Relaxed surfaces of W5ReSi (P4/nmm)

Miller indices refer to the conventional cell with roughly a = 3.2 Å, c = 21.3 Å. A slab's termination, or an adsorbate's site, needn't be the most stable one. Unless it was free, the lattice is the bulk crystal's, which may come from another functional.

A (001) slab (2 Re, 2 Si and 10 W atoms), relaxed in r2SCAN:
14
Lattice="3.1579 0 0 0 3.1579 0 0 0 34.6735" pbc="T T F"
Si 0.789 0.789 7.418
Re 2.368 2.368 8.619
W 0.789 0.789 10.207
W 2.368 2.368 11.787
W 0.789 0.789 13.356
W 2.368 2.368 14.962
W 0.789 0.789 16.532
W 2.368 2.368 18.142
W 0.789 0.789 19.711
W 2.368 2.368 21.318
W 0.789 0.789 22.887
W 2.368 2.368 24.466
Re 0.789 0.789 26.054
Si 2.368 2.368 27.256

A (001) slab with H2O added as an adsorbate (2 H, 1 O, 8 Re, 8 Si and 40 W atoms), relaxed in r2SCAN with the first 28 atoms held:
59
Lattice="6.3159 0 0 0 6.3159 0 0 0 34.6735" pbc="T T F"
Si 0.789 0.789 6.168
Si 3.947 0.789 6.168
Si 0.789 3.947 6.168
Si 3.947 3.947 6.168
Re 2.368 2.368 7.369
Re 5.526 2.368 7.369
Re 2.368 5.526 7.369
Re 5.526 5.526 7.369
W 0.789 0.789 8.957
W 3.947 0.789 8.957
W 0.789 3.947 8.957
W 3.947 3.947 8.957
W 2.368 2.368 10.537
W 5.526 2.368 10.537
W 2.368 5.526 10.537
W 5.526 5.526 10.537
W 0.789 0.789 12.106
W 3.947 0.789 12.106
W 0.789 3.947 12.106
W 3.947 3.947 12.106
W 2.368 2.368 13.712
W 5.526 2.368 13.712
W 2.368 5.526 13.712
W 5.526 5.526 13.712
W 0.789 0.789 15.282
W 3.947 0.789 15.282
W 0.789 3.947 15.282
W 3.947 3.947 15.282
W 2.369 2.368 16.895
W 5.527 2.368 16.902
W 2.369 5.526 16.902
W 5.527 5.526 16.895
W 0.79 0.789 18.464
W 3.947 0.789 18.464
W 0.79 3.947 18.464
W 3.948 3.947 18.463
W 2.369 2.368 20.068
W 5.527 2.368 20.084
W 2.369 5.526 20.084
W 5.527 5.526 20.068
W 0.79 0.788 21.639
W 3.95 0.787 21.642
W 0.789 3.949 21.642
W 3.949 3.948 21.641
W 2.37 2.369 23.168
W 5.526 5.524 23.182
W 5.528 2.369 23.261
W 2.37 5.526 23.261
Re 0.791 0.79 24.789
Re 3.936 0.804 24.811
Re 0.807 3.934 24.813
Re 3.942 3.94 24.809
Si 2.38 2.376 25.935
Si 5.53 5.528 25.94
Si 5.518 2.366 26.165
Si 2.367 5.519 26.168
O 2.147 2.135 27.833
H 2.285 1.162 27.916
H 1.176 2.27 27.933

A (001) slab with NH3 added as an adsorbate (3 H, 1 N, 8 Re, 8 Si and 40 W atoms), relaxed in r2SCAN with the first 28 atoms held:
60
Lattice="6.3159 0 0 0 6.3159 0 0 0 34.6735" pbc="T T F"
Si 0.789 0.789 6.168
Si 3.947 0.789 6.168
Si 0.789 3.947 6.168
Si 3.947 3.947 6.168
Re 2.368 2.368 7.369
Re 5.526 2.368 7.369
Re 2.368 5.526 7.369
Re 5.526 5.526 7.369
W 0.789 0.789 8.957
W 3.947 0.789 8.957
W 0.789 3.947 8.957
W 3.947 3.947 8.957
W 2.368 2.368 10.537
W 5.526 2.368 10.537
W 2.368 5.526 10.537
W 5.526 5.526 10.537
W 0.789 0.789 12.106
W 3.947 0.789 12.106
W 0.789 3.947 12.106
W 3.947 3.947 12.106
W 2.368 2.368 13.712
W 5.526 2.368 13.712
W 2.368 5.526 13.712
W 5.526 5.526 13.712
W 0.789 0.789 15.282
W 3.947 0.789 15.282
W 0.789 3.947 15.282
W 3.947 3.947 15.282
W 2.368 2.369 16.895
W 5.526 2.369 16.902
W 2.368 5.527 16.902
W 5.526 5.527 16.894
W 0.789 0.79 18.464
W 3.947 0.79 18.464
W 0.789 3.948 18.464
W 3.947 3.948 18.464
W 2.368 2.369 20.067
W 5.526 2.369 20.083
W 2.368 5.527 20.083
W 5.526 5.527 20.067
W 0.79 0.791 21.641
W 3.946 0.791 21.641
W 0.79 3.947 21.641
W 3.946 3.947 21.641
W 2.367 2.37 23.181
W 5.526 5.527 23.169
W 5.526 2.369 23.261
W 2.368 5.527 23.262
Re 0.78 0.78 24.802
Re 3.957 0.78 24.8
Re 0.779 3.959 24.802
Re 3.957 3.958 24.801
Si 2.368 2.369 25.939
Si 5.524 5.529 25.946
Si 5.527 2.369 26.168
Si 2.368 5.526 26.172
N 5.46 5.558 27.872
H 4.482 5.432 28.139
H 5.792 0.153 28.188
H 6.033 4.809 28.252
